Relaxed structures from a DFT study of a neutral P atom on N's site in clean AlN(11-20)

They can include metastable forms, forms that only their symmetry keeps from distorting, and reference structures, such as a clean host or a free molecule. Many lattices were held, and may come from another functional. Learned potentials proposed many of the starting structures, and made any amorphous part.

A slab (64 Al, 16 H, 63 N and 1 P atoms), relaxed in r2SCAN+rVV10 with the first 32 atoms held:
144
Lattice="10.7519 0 0 0 9.9456 0 0 0 25" pbc="T T F"
H 1.041 1.994 6
H 6.417 1.994 6
H 4.335 4.48 6
H 9.71 4.48 6
H 1.041 6.966 6
H 6.417 6.966 6
H 4.335 9.453 6
H 9.71 9.453 6
H 4.064 2.213 6.469
H 9.44 2.213 6.469
H 1.312 4.699 6.469
H 6.688 4.699 6.469
H 4.064 7.186 6.469
H 9.44 7.186 6.469
H 1.312 9.672 6.469
H 6.688 9.672 6.469
Al 3.584 0 7.3
Al 8.96 0 7.3
N 3.584 1.898 7.3
N 8.96 1.898 7.3
Al 1.792 2.486 7.3
Al 7.168 2.486 7.3
N 1.792 4.385 7.3
N 7.168 4.385 7.3
Al 3.584 4.973 7.3
Al 8.96 4.973 7.3
N 3.584 6.871 7.3
N 8.96 6.871 7.3
Al 1.792 7.459 7.3
Al 7.168 7.459 7.3
N 1.792 9.357 7.3
N 7.168 9.357 7.3
Al 0.872 0.026 8.84
Al 6.247 0.027 8.839
Al 4.504 2.513 8.842
Al 9.88 2.513 8.841
Al 0.872 4.999 8.841
Al 6.247 4.998 8.843
Al 4.504 7.484 8.841
Al 9.881 7.485 8.84
N 0.911 1.914 8.864
N 6.286 1.915 8.864
N 4.465 4.401 8.867
N 9.841 4.4 8.864
N 0.911 6.886 8.863
N 6.286 6.886 8.862
N 4.466 9.373 8.863
N 9.842 9.373 8.862
Al 3.577 0.021 10.403
Al 8.953 0.021 10.402
N 3.591 1.918 10.391
N 8.966 1.918 10.386
Al 1.8 2.508 10.405
Al 7.175 2.508 10.405
N 1.786 4.403 10.388
N 7.16 4.404 10.393
Al 3.577 4.993 10.41
Al 8.952 4.994 10.405
N 3.59 6.889 10.387
N 8.966 6.89 10.384
Al 1.8 7.48 10.402
Al 7.175 7.48 10.401
N 1.787 9.377 10.385
N 7.162 9.377 10.383
Al 0.894 0.021 11.941
Al 6.269 0.021 11.938
Al 4.484 2.507 11.949
Al 9.859 2.507 11.943
Al 0.892 4.993 11.943
N 0.899 6.89 11.948
N 6.274 6.889 11.946
Al 4.483 7.478 11.942
Al 9.86 7.48 11.939
N 4.477 9.377 11.95
N 9.855 9.377 11.947
N 0.9 1.918 11.952
N 6.275 1.919 11.952
N 4.475 4.404 11.965
N 9.85 4.404 11.953
Al 6.267 4.993 11.952
Al 3.583 0.024 13.5
Al 8.958 0.019 13.497
N 3.588 1.922 13.505
N 8.959 1.916 13.491
Al 1.794 2.506 13.505
Al 7.169 2.507 13.505
N 1.789 4.403 13.494
N 7.157 4.404 13.512
Al 3.581 4.988 13.52
Al 8.949 4.992 13.503
N 3.587 6.884 13.493
N 8.959 6.888 13.487
Al 1.796 7.477 13.499
Al 7.17 7.477 13.495
N 1.795 9.375 13.489
N 7.168 9.374 13.484
Al 0.892 0.018 15.03
Al 6.271 0.024 15.023
Al 9.859 2.501 15.035
Al 0.873 4.99 15.028
N 0.903 6.89 15.043
N 6.28 6.884 15.042
Al 4.49 7.483 15.027
Al 9.862 7.477 15.027
N 4.477 9.379 15.045
N 9.85 9.377 15.044
N 0.905 1.916 15.052
N 6.283 1.922 15.054
Al 4.487 2.495 15.06
N 4.466 4.399 15.102
N 9.832 4.4 15.052
Al 6.264 4.989 15.069
Al 8.952 0.01 16.636
N 3.588 1.888 16.618
N 8.959 1.906 16.603
Al 1.805 2.486 16.65
N 1.767 4.382 16.584
Al 3.524 5.008 16.644
N 3.581 6.891 16.585
N 8.963 6.864 16.589
Al 1.796 7.468 16.638
Al 7.192 7.471 16.611
N 1.789 9.36 16.598
N 7.183 9.354 16.567
Al 3.572 9.931 16.638
Al 7.17 2.477 16.66
N 7.146 4.382 16.655
Al 8.948 4.97 16.652
Al 6.138 0.043 17.95
Al 0.732 0.099 17.961
Al 10.014 2.591 17.967
Al 0.754 5.073 17.983
Al 4.628 7.538 17.984
Al 10.01 7.559 17.952
N 6.286 1.81 18.124
N 0.893 1.866 18.132
Al 4.601 2.413 18.085
N 9.859 4.361 18.142
Al 6.222 5.118 18.093
N 0.892 6.847 18.122
N 6.306 6.9 18.113
N 4.478 9.32 18.132
N 9.849 9.327 18.124
P 4.181 4.479 18.914

A slab (64 Al, 16 H, 63 N and 1 P atoms), relaxed in r2SCAN+rVV10 with the first 32 atoms held:
144
Lattice="10.7519 0 0 0 9.9456 0 0 0 25" pbc="T T F"
H 1.041 1.994 6
H 6.417 1.994 6
H 4.335 4.48 6
H 9.71 4.48 6
H 1.041 6.966 6
H 6.417 6.966 6
H 4.335 9.453 6
H 9.71 9.453 6
H 4.064 2.213 6.469
H 9.44 2.213 6.469
H 1.312 4.699 6.469
H 6.688 4.699 6.469
H 4.064 7.186 6.469
H 9.44 7.186 6.469
H 1.312 9.672 6.469
H 6.688 9.672 6.469
Al 3.584 0 7.3
Al 8.96 0 7.3
N 3.584 1.898 7.3
N 8.96 1.898 7.3
Al 1.792 2.486 7.3
Al 7.168 2.486 7.3
N 1.792 4.385 7.3
N 7.168 4.385 7.3
Al 3.584 4.973 7.3
Al 8.96 4.973 7.3
N 3.584 6.871 7.3
N 8.96 6.871 7.3
Al 1.792 7.459 7.3
Al 7.168 7.459 7.3
N 1.792 9.357 7.3
N 7.168 9.357 7.3
Al 0.871 0.026 8.839
Al 6.249 0.026 8.842
Al 4.506 2.512 8.84
Al 9.879 2.512 8.844
Al 0.87 4.999 8.838
Al 6.248 4.998 8.839
Al 4.505 7.486 8.839
Al 9.879 7.485 8.843
N 0.91 1.914 8.863
N 6.288 1.914 8.866
N 4.467 4.4 8.861
N 9.84 4.401 8.866
N 0.909 6.887 8.862
N 6.287 6.887 8.865
N 4.467 9.373 8.863
N 9.84 9.373 8.866
Al 3.578 0.021 10.402
Al 8.953 0.02 10.409
N 3.591 1.917 10.386
N 8.968 1.917 10.395
Al 1.799 2.507 10.403
Al 7.178 2.505 10.41
N 1.785 4.403 10.381
N 7.164 4.401 10.382
Al 3.576 4.993 10.398
Al 8.953 4.993 10.409
N 3.59 6.89 10.383
N 8.966 6.89 10.392
Al 1.798 7.481 10.4
Al 7.176 7.48 10.406
N 1.786 9.376 10.384
N 7.162 9.377 10.389
Al 0.89 0.021 11.937
Al 6.272 0.022 11.947
N 0.898 1.917 11.949
Al 4.488 2.504 11.94
N 4.481 4.402 11.94
Al 0.886 4.992 11.934
Al 6.273 4.987 11.933
N 0.895 6.889 11.944
Al 4.487 7.479 11.937
N 4.481 9.375 11.948
N 6.282 1.919 11.962
Al 9.859 2.507 11.956
N 9.846 4.404 11.962
N 6.278 6.885 11.955
Al 9.856 7.476 11.951
N 9.851 9.376 11.958
Al 3.582 0.021 13.496
Al 8.959 0.021 13.514
N 3.593 1.914 13.49
N 8.967 1.92 13.518
Al 1.799 2.503 13.499
Al 7.171 2.491 13.533
N 1.794 4.397 13.467
N 7.161 4.398 13.495
Al 3.57 4.988 13.48
Al 8.961 4.982 13.531
N 3.583 6.886 13.482
N 8.963 6.879 13.512
Al 1.793 7.481 13.49
Al 7.18 7.481 13.503
N 1.79 9.376 13.483
N 7.176 9.365 13.49
Al 0.886 0.023 15.022
Al 4.515 2.493 15.029
N 4.45 4.395 15.024
Al 0.929 4.985 15.017
Al 6.194 5.057 14.961
N 0.907 6.885 15.039
Al 4.471 7.487 15.024
Al 9.869 7.485 15.044
Al 6.264 9.893 15.044
N 6.29 1.833 15.06
N 0.916 1.918 15.052
Al 9.865 2.489 15.074
N 9.895 4.4 15.067
N 6.272 6.938 15.06
N 4.454 9.373 15.054
N 9.848 9.369 15.058
Al 3.547 0.054 16.62
N 3.619 1.941 16.596
Al 1.834 2.499 16.635
N 1.831 4.385 16.563
Al 3.593 4.954 16.638
N 3.583 6.849 16.569
Al 1.816 7.468 16.607
N 1.788 9.361 16.565
N 9.023 1.814 16.66
Al 7.179 2.131 16.73
Al 9.226 5.059 16.719
N 9.016 6.931 16.666
Al 7.162 7.403 16.721
N 7.161 9.334 16.654
Al 8.988 9.868 16.699
P 7.144 4.364 16.902
Al 0.794 0.103 17.97
Al 4.661 2.597 18.003
Al 10.085 2.581 17.991
Al 0.931 5.063 18.025
Al 4.474 7.637 17.964
Al 10.111 7.565 18.022
N 0.971 1.863 18.139
N 0.999 6.848 18.144
Al 6.03 9.896 18.054
N 6.208 1.706 18.24
N 10.057 4.356 18.202
N 9.922 9.32 18.199
N 4.313 9.375 18.158
N 4.296 4.361 18.283
N 6.137 7.041 18.286
Al 5.834 5.283 18.405

A slab (64 Al, 16 H, 63 N and 1 P atoms), relaxed in r2SCAN+rVV10 with the first 32 atoms held:
144
Lattice="10.7519 0 0 0 9.9456 0 0 0 25" pbc="T T F"
H 1.041 1.994 6
H 6.417 1.994 6
H 4.335 4.48 6
H 9.71 4.48 6
H 1.041 6.966 6
H 6.417 6.966 6
H 4.335 9.453 6
H 9.71 9.453 6
H 4.064 2.213 6.469
H 9.44 2.213 6.469
H 1.312 4.699 6.469
H 6.688 4.699 6.469
H 4.064 7.186 6.469
H 9.44 7.186 6.469
H 1.312 9.672 6.469
H 6.688 9.672 6.469
Al 3.584 0 7.3
Al 8.96 0 7.3
N 3.584 1.898 7.3
N 8.96 1.898 7.3
Al 1.792 2.486 7.3
Al 7.168 2.486 7.3
N 1.792 4.385 7.3
N 7.168 4.385 7.3
Al 3.584 4.973 7.3
Al 8.96 4.973 7.3
N 3.584 6.871 7.3
N 8.96 6.871 7.3
Al 1.792 7.459 7.3
Al 7.168 7.459 7.3
N 1.792 9.357 7.3
N 7.168 9.357 7.3
Al 0.874 0.025 8.845
Al 6.25 0.026 8.844
Al 4.507 2.508 8.842
Al 9.879 2.511 8.844
N 4.471 4.395 8.845
Al 0.867 4.999 8.836
Al 6.25 4.997 8.841
Al 4.506 7.488 8.837
Al 9.88 7.486 8.843
N 0.911 1.913 8.867
N 6.29 1.913 8.868
N 9.839 4.4 8.863
N 0.911 6.888 8.866
N 6.287 6.887 8.866
N 4.467 9.375 8.864
N 9.842 9.374 8.866
Al 3.581 0.023 10.406
Al 8.954 0.02 10.409
N 3.593 1.916 10.39
N 8.967 1.915 10.394
Al 1.801 2.504 10.409
Al 7.175 2.508 10.412
N 1.786 4.404 10.379
N 7.158 4.403 10.39
Al 3.578 4.99 10.364
Al 8.945 4.992 10.402
N 3.593 6.887 10.382
N 8.967 6.89 10.392
Al 1.802 7.481 10.408
Al 7.176 7.477 10.408
N 1.789 9.376 10.396
N 7.163 9.375 10.391
N 4.469 4.398 11.901
N 9.852 4.395 11.935
Al 0.867 4.99 11.922
Al 4.498 7.49 11.93
Al 9.864 7.483 11.947
N 4.493 9.37 11.943
Al 0.894 0.022 11.954
Al 6.278 0.026 11.95
N 0.905 1.915 11.961
N 6.28 1.925 11.967
Al 4.478 2.491 11.964
Al 9.865 2.5 11.95
Al 6.274 4.979 11.961
N 0.899 6.888 11.955
N 6.283 6.879 11.963
N 9.856 9.378 11.957
Al 3.468 5.078 13.323
Al 8.975 0.02 13.519
N 3.573 1.818 13.482
N 8.984 1.915 13.514
Al 1.808 2.493 13.521
Al 7.181 2.488 13.53
N 1.732 4.399 13.475
N 7.241 4.395 13.487
Al 9.02 4.983 13.506
N 8.991 6.883 13.509
N 3.565 6.954 13.475
Al 1.765 7.487 13.524
Al 7.202 7.488 13.494
N 1.763 9.368 13.519
N 7.19 9.366 13.485
Al 3.572 9.88 13.504
Al 0.895 0.025 15.075
N 6.334 1.809 15.068
N 0.929 1.929 15.093
Al 4.49 2.163 15.079
Al 9.88 2.506 15.063
N 9.87 4.407 15.094
Al 0.925 4.979 15.094
Al 6.518 5.082 15.06
N 0.924 6.881 15.098
N 6.349 6.96 15.076
Al 4.483 7.396 15.091
Al 9.874 7.468 15.068
N 4.467 9.348 15.1
N 9.852 9.372 15.081
Al 6.304 9.87 15.061
P 4.434 4.396 15.17
N 8.979 1.9 16.626
Al 7.194 2.48 16.646
N 8.981 6.866 16.643
Al 8.956 0.01 16.675
N 3.567 1.809 16.707
Al 1.811 2.479 16.716
N 7.228 4.377 16.654
Al 8.982 4.968 16.712
Al 1.768 7.479 16.716
Al 7.208 7.47 16.703
N 1.764 9.356 16.66
N 7.185 9.351 16.663
Al 3.563 9.878 16.741
N 1.723 4.384 16.752
N 3.555 6.941 16.752
Al 3.427 5.08 17.04
Al 0.718 0.108 18.021
Al 6.135 0.14 17.999
Al 4.632 2.591 18.012
Al 9.998 2.583 18.017
Al 6.101 5.038 17.985
Al 9.994 7.577 18.021
N 6.287 1.907 18.143
Al 0.658 5.08 18.085
Al 4.685 7.592 18.062
N 0.88 1.869 18.196
N 9.799 4.342 18.243
N 0.868 6.847 18.212
N 6.286 6.807 18.155
N 4.521 9.348 18.232
N 9.834 9.341 18.183
N 4.467 4.345 18.366

A slab (64 Al, 16 H, 63 N and 1 P atoms), relaxed in r2SCAN+rVV10 with the first 32 atoms held:
144
Lattice="10.7519 0 0 0 9.9456 0 0 0 25" pbc="T T F"
H 1.041 1.994 6
H 6.417 1.994 6
H 4.335 4.48 6
H 9.71 4.48 6
H 1.041 6.966 6
H 6.417 6.966 6
H 4.335 9.453 6
H 9.71 9.453 6
H 4.064 2.213 6.469
H 9.44 2.213 6.469
H 1.312 4.699 6.469
H 6.688 4.699 6.469
H 4.064 7.186 6.469
H 9.44 7.186 6.469
H 1.312 9.672 6.469
H 6.688 9.672 6.469
Al 3.584 0 7.3
Al 8.96 0 7.3
N 3.584 1.898 7.3
N 8.96 1.898 7.3
Al 1.792 2.486 7.3
Al 7.168 2.486 7.3
N 1.792 4.385 7.3
N 7.168 4.385 7.3
Al 3.584 4.973 7.3
Al 8.96 4.973 7.3
N 3.584 6.871 7.3
N 8.96 6.871 7.3
Al 1.792 7.459 7.3
Al 7.168 7.459 7.3
N 1.792 9.357 7.3
N 7.168 9.357 7.3
Al 0.872 0.026 8.845
Al 6.25 0.029 8.841
Al 4.505 2.508 8.845
Al 9.878 2.514 8.849
Al 0.862 4.997 8.838
Al 6.244 4.999 8.805
Al 4.504 7.488 8.844
Al 9.88 7.483 8.846
N 0.91 1.913 8.868
N 6.289 1.913 8.866
N 4.464 4.4 8.858
N 9.836 4.401 8.868
N 0.911 6.887 8.868
N 6.286 6.886 8.861
N 4.466 9.375 8.87
N 9.841 9.374 8.868
N 7.152 4.399 10.331
Al 3.575 0.024 10.412
Al 8.962 0.028 10.414
N 3.593 1.916 10.395
N 8.971 1.927 10.41
Al 1.802 2.501 10.413
Al 7.168 2.493 10.424
N 1.782 4.395 10.37
Al 3.546 4.99 10.38
Al 8.957 4.98 10.427
N 3.587 6.888 10.389
N 8.974 6.881 10.403
Al 1.801 7.485 10.408
Al 7.19 7.493 10.389
N 1.786 9.379 10.394
N 7.177 9.371 10.376
Al 6.146 5.087 11.75
N 6.259 1.815 11.936
N 4.416 4.4 11.926
N 9.932 4.4 11.95
Al 0.955 4.987 11.946
N 6.253 6.96 11.928
Al 9.89 7.489 11.942
N 9.873 9.369 11.949
Al 6.256 9.881 11.939
Al 0.907 0.022 11.963
N 0.921 1.917 11.975
Al 4.495 2.493 11.96
Al 9.872 2.494 11.979
N 0.927 6.887 11.969
Al 4.451 7.491 11.961
N 4.446 9.37 11.973
Al 3.581 0.026 13.538
N 9.022 1.813 13.528
N 3.606 1.926 13.532
Al 7.175 2.151 13.543
Al 1.809 2.506 13.538
N 1.811 4.405 13.532
P 7.163 4.372 13.55
Al 3.61 4.978 13.547
Al 9.229 5.082 13.543
N 3.598 6.878 13.533
N 9.032 6.956 13.531
Al 7.173 7.406 13.546
Al 1.803 7.472 13.538
N 1.79 9.373 13.527
N 7.169 9.351 13.532
Al 9.002 9.878 13.537
Al 0.907 0.02 15.083
N 6.264 1.809 15.148
N 0.928 1.917 15.097
Al 4.499 2.49 15.097
Al 9.874 2.491 15.068
N 9.93 4.4 15.135
Al 0.959 4.983 15.113
N 0.935 6.886 15.107
Al 4.449 7.489 15.096
Al 9.892 7.486 15.111
N 4.436 9.369 15.1
N 9.868 9.368 15.124
Al 6.253 9.87 15.116
N 4.406 4.4 15.171
N 6.255 6.965 15.165
Al 6.137 5.09 15.337
N 8.962 1.91 16.645
Al 3.569 0.01 16.706
Al 8.953 0.013 16.702
N 3.59 1.901 16.672
Al 1.809 2.485 16.707
Al 7.172 2.478 16.706
N 1.79 4.379 16.703
Al 8.945 4.964 16.703
N 3.583 6.868 16.683
N 8.964 6.863 16.66
Al 1.808 7.467 16.714
N 1.793 9.36 16.661
N 7.181 9.351 16.694
N 7.15 4.384 16.774
Al 3.548 4.973 16.772
Al 7.192 7.473 16.754
Al 0.734 0.102 18.019
Al 6.115 0.112 18.035
Al 4.639 2.587 18.041
Al 10.013 2.593 18.014
Al 0.72 5.077 18.037
Al 4.642 7.567 18.032
Al 10.012 7.563 18.025
N 0.892 1.867 18.189
N 6.277 1.875 18.215
N 9.842 4.357 18.208
Al 6.12 5.064 18.154
N 0.894 6.846 18.198
N 6.271 6.841 18.237
N 4.482 9.334 18.19
N 9.852 9.33 18.194
N 4.47 4.355 18.255

A slab (64 Al, 16 H, 63 N and 1 P atoms), relaxed in r2SCAN+rVV10 with the first 32 atoms held:
144
Lattice="10.7519 0 0 0 9.9456 0 0 0 25" pbc="T T F"
H 1.041 1.994 6
H 6.417 1.994 6
H 4.335 4.48 6
H 9.71 4.48 6
H 1.041 6.966 6
H 6.417 6.966 6
H 4.335 9.453 6
H 9.71 9.453 6
H 4.064 2.213 6.469
H 9.44 2.213 6.469
H 1.312 4.699 6.469
H 6.688 4.699 6.469
H 4.064 7.186 6.469
H 9.44 7.186 6.469
H 1.312 9.672 6.469
H 6.688 9.672 6.469
Al 3.584 0 7.3
Al 8.96 0 7.3
N 3.584 1.898 7.3
N 8.96 1.898 7.3
Al 1.792 2.486 7.3
Al 7.168 2.486 7.3
N 1.792 4.385 7.3
N 7.168 4.385 7.3
Al 3.584 4.973 7.3
Al 8.96 4.973 7.3
N 3.584 6.871 7.3
N 8.96 6.871 7.3
Al 1.792 7.459 7.3
Al 7.168 7.459 7.3
N 1.792 9.357 7.3
N 7.168 9.357 7.3
Al 0.872 0.029 8.847
Al 6.258 0.034 8.849
Al 9.884 2.505 8.848
N 4.462 4.393 8.828
N 9.842 4.392 8.849
Al 0.845 4.996 8.821
Al 4.521 7.498 8.827
Al 9.882 7.491 8.843
N 0.915 1.912 8.87
N 6.294 1.924 8.882
Al 4.497 2.494 8.862
Al 6.259 4.985 8.863
N 0.909 6.885 8.866
N 6.297 6.878 8.877
N 4.482 9.368 8.853
N 9.842 9.376 8.869
Al 3.458 5.086 10.229
Al 8.97 0.024 10.423
N 3.576 1.815 10.373
N 8.99 1.918 10.411
Al 1.813 2.493 10.42
Al 7.188 2.494 10.438
N 1.728 4.4 10.365
N 7.244 4.4 10.386
Al 9.017 4.988 10.408
N 8.996 6.888 10.405
N 3.57 6.959 10.366
Al 1.768 7.492 10.422
Al 7.208 7.492 10.4
N 1.756 9.371 10.409
N 7.184 9.37 10.383
Al 3.566 9.881 10.401
Al 0.893 0.027 11.979
N 6.338 1.813 11.983
N 0.921 1.928 11.989
Al 4.49 2.15 11.983
Al 9.875 2.508 11.978
P 4.478 4.371 12.02
N 9.874 4.408 11.99
Al 0.921 4.982 11.989
Al 6.541 5.087 11.981
N 0.914 6.882 11.991
N 6.349 6.961 11.986
Al 4.489 7.408 11.988
Al 9.87 7.475 11.979
N 4.48 9.354 11.991
N 9.853 9.376 11.984
Al 6.315 9.879 11.977
N 8.983 1.916 13.538
Al 7.181 2.494 13.535
N 8.99 6.886 13.548
N 1.76 9.369 13.544
Al 8.974 0.022 13.55
N 3.569 1.813 13.59
Al 1.807 2.493 13.564
N 1.729 4.4 13.61
N 7.247 4.4 13.574
Al 9.02 4.987 13.578
N 3.563 6.96 13.607
Al 1.762 7.491 13.565
Al 7.201 7.489 13.577
N 7.188 9.368 13.566
Al 3.57 9.88 13.586
Al 3.455 5.091 13.809
Al 0.891 0.022 15.101
Al 6.274 0.027 15.093
N 0.91 1.917 15.122
N 6.284 1.929 15.096
Al 4.475 2.492 15.098
Al 9.865 2.498 15.095
N 9.842 4.395 15.149
Al 6.266 4.978 15.09
N 0.903 6.888 15.132
N 6.286 6.88 15.107
Al 4.5 7.491 15.141
Al 9.864 7.482 15.103
N 4.486 9.372 15.145
N 9.849 9.38 15.112
N 4.456 4.402 15.222
Al 0.858 4.987 15.152
Al 3.574 0.011 16.729
Al 8.944 0.007 16.704
N 3.586 1.904 16.688
N 8.958 1.901 16.66
Al 1.804 2.49 16.723
Al 7.18 2.496 16.699
N 1.785 4.39 16.712
N 7.157 4.388 16.674
Al 8.933 4.977 16.725
N 3.585 6.872 16.706
N 8.959 6.873 16.667
Al 1.803 7.465 16.728
Al 7.179 7.46 16.708
N 1.794 9.361 16.672
N 7.167 9.358 16.662
Al 3.567 4.975 16.807
Al 0.73 0.105 18.029
Al 6.12 0.106 18.026
Al 4.647 2.59 18.048
Al 10.004 2.589 18.029
Al 6.114 5.074 18.046
Al 10.005 7.567 18.031
Al 0.717 5.079 18.062
Al 4.645 7.572 18.057
N 0.887 1.871 18.205
N 6.284 1.871 18.19
N 9.835 4.356 18.218
N 0.885 6.848 18.214
N 6.278 6.845 18.202
N 4.484 9.339 18.219
N 9.847 9.334 18.196
N 4.485 4.353 18.281
